Relaxed crystal structures

Bi2Si2O7 (P-3), relaxed in PBE:
{"group": "P-3", "cell": {"a": 5.708, "c": 8.278}, "sites": [["Bi", "2d", "1/3", "2/3", 0.1399], ["Si", "2c", 0, 0, 0.2025], ["O", "1a", 0, 0, 0], ["O", "6g", 0.2119, 0.3075, 0.2638]]}

Bi4Si3O12 (I-43m), relaxed in PBE:
{"group": "I-43m", "cell": {"a": 8.069}, "sites": [["Bi", "8c", 0.2065, 0.2065, 0.2065], ["Si", "6b", 0, 0.5, 0.5], ["O", "24g", 0.1079, 0.1079, 0.6359]]}

BiAlSiO5 (C2/c), relaxed in PBE:
{"group": "C2/c", "cell": {"a": 6.621, "b": 8.815, "c": 6.905, "beta": 113}, "sites": [["Bi", "4e", 0, 0.1856, 0.25], ["Al", "4b", 0, 0.5, 0], ["Si", "4e", 0, 0.1771, 0.75], ["O", "4e", 0, 0.4324, 0.25], ["O", "8f", 0.1918, 0.0702, 0.9152], ["O", "8f", 0.4019, 0.2105, 0.389]]}

BiAlSiO5 (P-1), relaxed in PBE:
{"group": "P-1", "cell": {"a": 5.568, "b": 5.439, "c": 6.913, "alpha": 101.32, "beta": 105.96, "gamma": 106.34}, "sites": [["Bi", "2i", 0.8049, 0.1751, 0.2703], ["Al", "1e", 0.5, 0.5, 0], ["Al", "1h", 0.5, 0.5, 0.5], ["Si", "2i", 0.8315, 0.1845, 0.7646], ["O", "2i", 0.5798, 0.4447, 0.2592], ["O", "2i", 0.1366, 0.2461, 0.9153], ["O", "2i", 0.7253, 0.8918, 0.5868], ["O", "2i", 0.1826, 0.588, 0.3659], ["O", "2i", 0.3634, 0.8016, 0.0896]]}

BiAsO4 (P3121), relaxed in PBE:
{"group": "P3_121", "cell": {"a": 7.301, "c": 6.816}, "sites": [["Bi", "3b", 0.4931, 0, "5/6"], ["As", "3a", 0.4415, 0, "1/3"], ["O", "6c", 0.3892, 0.1623, 0.4744], ["O", "6c", 0.5052, -0.1283, 0.5072]]}
